Relaxed surfaces of Rb8C2Br3I3 (R-3m)

Miller indices refer to the conventional cell with roughly a = 12.0 Å, c = 14.8 Å. A slab's termination, or an adsorbate's site, needn't be the most stable one. Unless it was free, the lattice is the bulk crystal's, which may come from another functional.

A (0001) slab (18 Br, 12 C, 18 I and 48 Rb atoms), relaxed in r2SCAN with the first 38 atoms held:
96
Lattice="12.0206 0 0 0 20.8203 0 0 0 30.9709" pbc="T T F"
Br 3.005 1.735 12.974
Br 9.015 1.735 12.974
Br 6.01 6.94 12.974
Br 3.005 12.145 12.974
Br 9.015 12.145 12.974
Br 0 17.35 12.974
Rb 6.01 3.47 14.104
Rb 0 13.88 14.104
Rb 0 3.009 14.297
Rb 3.405 8.906 14.297
Rb 8.616 8.906 14.297
Rb 6.01 13.419 14.297
Rb 2.606 19.316 14.297
Rb 9.415 19.316 14.297
C 0 0 14.857
C 6.01 10.41 14.857
I 6.01 0 15.485
I 3.005 5.205 15.485
I 9.015 5.205 15.485
I 0 10.41 15.485
I 3.005 15.615 15.485
I 9.015 15.615 15.485
C 0 0 16.114
C 6.01 10.41 16.114
Rb 2.606 1.504 16.674
Rb 9.415 1.504 16.674
Rb 6.01 7.401 16.674
Rb 3.405 11.915 16.674
Rb 8.616 11.915 16.674
Rb 0 17.812 16.674
Rb 0 6.94 16.867
Rb 6.01 17.35 16.867
Br 0 3.47 17.997
Br 3.005 8.675 17.997
Br 9.015 8.675 17.997
Br 6.01 13.88 17.997
Br 3.005 19.085 17.997
Br 9.015 19.085 17.997
Br 2.792 16.056 7.806
Br 11.623 10.396 7.893
Rb 1.326 13.127 7.944
Br 8.928 5.206 8.048
Rb 11.583 7.161 8.626
Rb 5.686 17.226 8.75
Rb 8.487 2.25 9.331
Rb 2.979 1.785 9.395
Rb 6.125 6.327 9.413
Rb 9.236 12.194 9.426
Rb 0.027 17.155 9.366
C 11.326 14.338 9.816
C 5.488 3.099 10.043
I 8.715 19.08 10.217
I 2.804 8.226 10.436
I 0.06 3.625 10.504
I 6.133 14.165 10.511
I 3.186 19.147 10.567
I 8.994 8.647 10.678
C 11.947 13.917 10.826
C 6.197 3.575 10.966
Rb 0.174 10.86 11.456
Rb 2.623 15.177 11.464
Rb 5.993 0.49 11.788
Rb 3.398 4.946 11.824
Rb 8.782 5.118 11.766
Rb 5.858 10.411 11.797
Rb 9.322 15.431 11.803
Rb 11.943 0.024 11.851
Rb 3.398 15.874 19.147
Rb 11.943 20.796 19.12
Rb 9.322 5.389 19.168
Rb 5.858 10.41 19.174
Rb 8.782 15.702 19.205
Rb 5.993 20.33 19.183
Rb 2.623 5.643 19.507
Rb 0.174 9.96 19.515
C 6.197 17.245 20.005
C 11.947 6.903 20.145
I 8.994 12.174 20.293
I 3.186 1.673 20.404
I 6.133 6.655 20.46
I 2.804 12.595 20.535
I 0.06 17.195 20.467
I 8.715 1.74 20.754
C 5.488 17.721 20.928
C 11.326 6.482 21.155
Rb 9.236 8.627 21.545
Rb 0.027 3.665 21.605
Rb 6.125 14.494 21.558
Rb 8.487 18.57 21.639
Rb 2.979 19.035 21.576
Rb 5.686 3.595 22.221
Rb 11.583 13.659 22.345
Br 8.928 15.614 22.923
Rb 1.326 7.694 23.027
Br 11.623 10.425 23.078
Br 2.792 4.765 23.165

A (0001) slab (9 Br, 6 C, 9 I and 24 Rb atoms), relaxed in r2SCAN with the first 21 atoms held:
48
Lattice="12.0206 0 0 -6.0103 10.4102 0 0 0 30.7773" pbc="T T F"
Rb 0 0 12.78
Rb -2.606 5.436 12.974
Rb 2.606 5.436 12.974
Rb 0 9.949 12.974
C 0 6.94 13.534
I 3.005 1.735 14.162
I 9.015 1.735 14.162
I 6.01 6.94 14.162
C 0 6.94 14.79
Rb 0 3.931 15.35
Rb -2.606 8.444 15.35
Rb 2.606 8.444 15.35
Rb 6.01 3.47 15.544
Br 6.01 0 16.674
Br -3.005 5.205 16.674
Br 3.005 5.205 16.674
Rb 0 6.94 17.804
Rb 3.405 1.966 17.997
Rb 8.616 1.966 17.997
Rb 6.01 6.479 17.997
C 6.01 3.47 18.557
Rb 0 3.064 8.139
Rb -3.357 8.878 8.139
Rb 3.357 8.878 8.139
C 0 0 8.322
I 6.01 0.029 8.942
I 3.031 5.19 8.942
I 8.99 5.19 8.942
C 0 0 9.583
Rb 2.727 1.574 10.539
Rb 9.294 1.574 10.539
Rb 0 6.94 10.511
Rb 6.01 7.261 10.539
Br 0 3.468 11.543
Br -3.007 8.676 11.543
Br 3.007 8.676 11.543
I 0 3.299 18.951
I -3.154 8.761 18.951
I 3.154 8.761 18.951
C 6.01 3.47 19.812
Rb 6.01 0.436 20.356
Rb 3.382 4.987 20.356
Rb 8.638 4.987 20.356
Rb 0 0 21.178
Br 3.156 1.822 21.745
Br 8.865 1.822 21.745
Br 6.01 6.766 21.745
Rb 6.01 3.47 22.797

A (02-21) slab (18 Br, 12 C, 18 I and 48 Rb atoms), relaxed in r2SCAN with the first 40 atoms held:
96
Lattice="12.2112 0 0 -0.3781 20.9275 0 0 0 30.6597" pbc="T T F"
Rb 3.418 1.979 12.715
Rb 5.983 6.515 12.715
Rb 9.334 12.442 12.715
Rb 11.899 16.979 12.715
Rb 9.102 1.758 12.87
Rb 2.807 12.222 12.87
Rb -0.123 6.974 13.369
Rb 5.794 17.438 13.369
Br 3.053 5.178 14.141
Br 9.158 5.178 14.141
Br -0.095 10.41 14.141
Br 2.864 15.642 14.141
Br 8.969 15.642 14.141
Br 5.822 20.874 14.141
Rb 6.228 3.383 14.913
Rb -0.066 13.847 14.913
Rb 9.215 8.599 15.412
Rb 2.92 19.063 15.412
Rb 0.123 3.842 15.567
Rb 2.688 8.378 15.567
Rb 6.039 14.306 15.567
Rb 8.604 18.842 15.567
C 11.694 7.197 16.396
C 5.4 17.661 16.396
I 3.147 1.673 16.601
I 9.253 1.673 16.601
I 6.106 6.905 16.601
I 2.958 12.136 16.601
I 9.064 12.136 16.601
I -0.189 17.368 16.601
C 0.517 6.612 16.806
C 6.433 17.076 16.806
Rb 9.523 5.431 17.635
Rb -0.123 9.967 17.635
Rb 3.229 15.895 17.635
Rb 5.794 20.431 17.635
Rb 2.996 5.21 17.79
Rb 8.913 15.674 17.79
Rb 5.983 10.426 18.289
Rb -0.312 20.89 18.289
Rb 2.679 19.126 8.063
Rb 5.972 3.51 8.454
Rb 11.94 13.956 8.487
Br 3.335 1.354 8.749
Br 0.042 17.385 8.797
Br 8.903 1.866 9.001
Br 2.63 12.325 9.05
Br 6.019 6.76 9.138
Br 9.123 12.297 9.142
Rb 11.796 0.221 9.649
Rb 6.087 10.355 9.681
Rb 3.106 5.306 10.549
Rb 8.926 15.537 10.519
Rb 6.314 0.394 10.734
Rb 8.794 5.01 10.677
Rb -0.066 10.798 10.689
Rb 2.566 15.261 10.753
C 5.509 3.655 11.425
C 11.522 14.327 11.445
I 2.864 19.086 11.607
I 0.059 3.286 11.705
I 8.975 8.73 11.714
I 8.996 19.172 11.704
I 3.075 8.747 11.792
I 5.921 13.84 11.784
C 6.584 3.193 11.884
C 0.261 13.645 11.904
Br 9.148 8.641 18.941
Br 0.106 3.334 19.024
Br 5.968 13.912 19.036
Br 2.818 19.137 19.043
Br 8.999 19.118 19.046
Br 3.054 8.598 19.062
Rb 6.054 17.272 19.85
Rb -0.011 6.919 19.874
Rb 9.323 1.632 20.2
Rb 3.106 11.984 20.269
Rb -0.092 17.585 20.323
Rb 2.835 1.469 20.371
Rb 9.004 11.706 20.443
Rb 6.65 7.67 20.971
C 6.288 10.689 21.326
I 0.025 10.479 21.428
C 11.838 0.283 21.524
I 9.207 5.01 21.471
I 2.949 15.612 21.556
I 5.902 20.779 21.573
I 2.987 5.022 21.736
I 9.047 15.684 21.668
C 0.188 20.398 21.734
C 5.191 10.519 21.917
Rb 12.135 3.155 22.431
Rb 5.994 13.465 22.422
Rb 9.285 19.332 22.421
Rb 2.949 8.684 22.483
Rb 2.806 19.084 22.496

A (01-11) slab (12 Br, 8 C, 12 I and 32 Rb atoms), relaxed in r2SCAN with the first 24 atoms held:
64
Lattice="12.0206 0 0 -6.0103 18.3168 0 0 0 27.0976" pbc="T T F"
C 6.01 10.756 11.725
Rb 6.01 17.584 11.663
Rb 3.405 8.406 11.93
Rb 8.616 8.406 11.93
Rb 0 17.482 12.153
Br 6.01 6.2 12.795
I -3.005 15.359 12.795
I 3.005 15.359 12.795
Rb 6.01 13.235 13.437
Rb 3.405 3.994 13.66
Rb 8.616 3.994 13.66
C 6.01 1.644 13.866
Rb 0 13.133 13.927
I 0 2.161 14.223
Br -3.005 11.32 14.223
Br 3.005 11.32 14.223
Rb 6.01 9.507 14.519
C 6.01 2.678 14.58
Rb 3.405 0.329 14.785
Rb 8.616 0.329 14.785
Rb 0 9.404 15.008
I 3.005 7.281 15.65
I 9.015 7.281 15.65
Br 0 16.439 15.65
Rb 2.765 2.103 7.974
Rb 9.256 2.103 7.974
I 6.01 0.051 8.238
C 0 1.169 8.162
Rb 6.01 11.014 8.308
Br 3.123 9.412 8.422
Br 8.898 9.412 8.422
Rb 0 7.993 8.66
C 0 0.063 8.761
Rb -3.579 16.639 9.092
Rb 3.579 16.639 9.092
Rb 6.01 7.244 9.322
Br 6.01 14.195 9.601
I 2.801 5.233 9.859
I 9.219 5.233 9.859
Rb 0 2.932 10.676
Rb -3.336 11.992 10.916
Rb 3.336 11.992 10.916
C 6.01 9.706 11.035
Rb 6.01 2.936 11.121
Br 3.027 1.07 11.244
Br 8.993 1.07 11.244
I 0 10.268 11.407
Rb 6.01 5.157 16.385
Rb -2.695 14.159 16.443
Rb 2.695 14.159 16.443
C 0 12.047 16.717
Br 2.929 3.142 17.061
Br 9.091 3.142 17.061
Rb 0 5.346 17.056
I 6.01 12.27 17.139
Rb 6.01 1.302 17.394
C 0 12.963 17.58
Rb -2.401 10.445 17.762
Rb 2.401 10.445 17.762
Rb 0 1.175 17.879
I -3.109 17.294 18.279
I 3.109 17.294 18.279
Br 0 8.311 18.521
Rb 0 15.565 19.051

A (01-15) slab (12 Br, 8 C, 12 I and 32 Rb atoms), relaxed in r2SCAN with the first 24 atoms held:
64
Lattice="12.0206 0 0 6.0103 18.0629 0 0 0 27.2869" pbc="T T F"
Rb 12.021 1.632 11.906
Rb 9.415 10.479 12.1
Rb 14.626 10.479 12.1
Rb 6.01 1.243 12.221
C 12.021 12.08 12.22
Br 3.005 3.224 12.823
Br 9.015 3.224 12.823
I 6.01 12.255 12.823
Rb 12.021 5.204 13.426
C 12.021 12.43 13.427
Rb 9.415 14.03 13.546
Rb 14.626 14.03 13.546
Rb 6.01 4.815 13.741
I 3.005 7.255 14.271
I 9.015 7.255 14.271
Br 12.021 16.287 14.271
Rb 12.021 9.695 14.802
Rb 3.405 0.48 14.996
Rb 8.616 0.48 14.996
C 6.01 2.081 15.115
Rb 6.01 9.306 15.116
I 12.021 2.256 15.719
Br 9.015 11.287 15.719
Br 15.026 11.287 15.719
Rb 12.021 7.233 7.945
Br 12.021 0.3 8.592
I 3.086 9.025 8.67
I 8.935 9.025 8.67
Rb 6.01 11.27 9.123
Rb 2.399 2.467 9.174
Rb 9.621 2.467 9.174
C 12.021 4.614 9.231
Rb 12.021 11.24 9.307
I 6.01 4.157 9.873
Br 8.952 13.216 9.945
Br 15.089 13.216 9.945
Rb 6.01 15.394 10.134
C 12.021 4.297 10.449
Rb 2.667 6.015 10.718
Rb 9.354 6.015 10.718
Rb 12.021 14.887 10.867
Br 12.021 8.214 11.535
I 8.922 17.238 11.608
I 15.12 17.238 11.608
C 6.01 2.456 16.314
Rb 3.344 3.923 16.302
Rb 8.677 3.923 16.302
Rb 6.01 13.058 16.342
Rb 12.021 13.341 16.278
I 8.812 15.445 17.249
I 15.23 15.445 17.249
Br 6.01 6.181 17.448
Rb 12.021 17.751 17.629
Rb 3.588 8.607 17.843
Rb 8.433 8.607 17.843
C 6.01 10.325 18.063
Rb 12.021 0.045 18.482
Br 3.16 1.495 18.795
Br 8.86 1.495 18.795
I 12.021 10.326 18.782
C 6.01 11.272 18.892
Rb 8.741 12.292 19.058
Rb 15.3 12.292 19.058
Rb 6.01 3.235 19.206
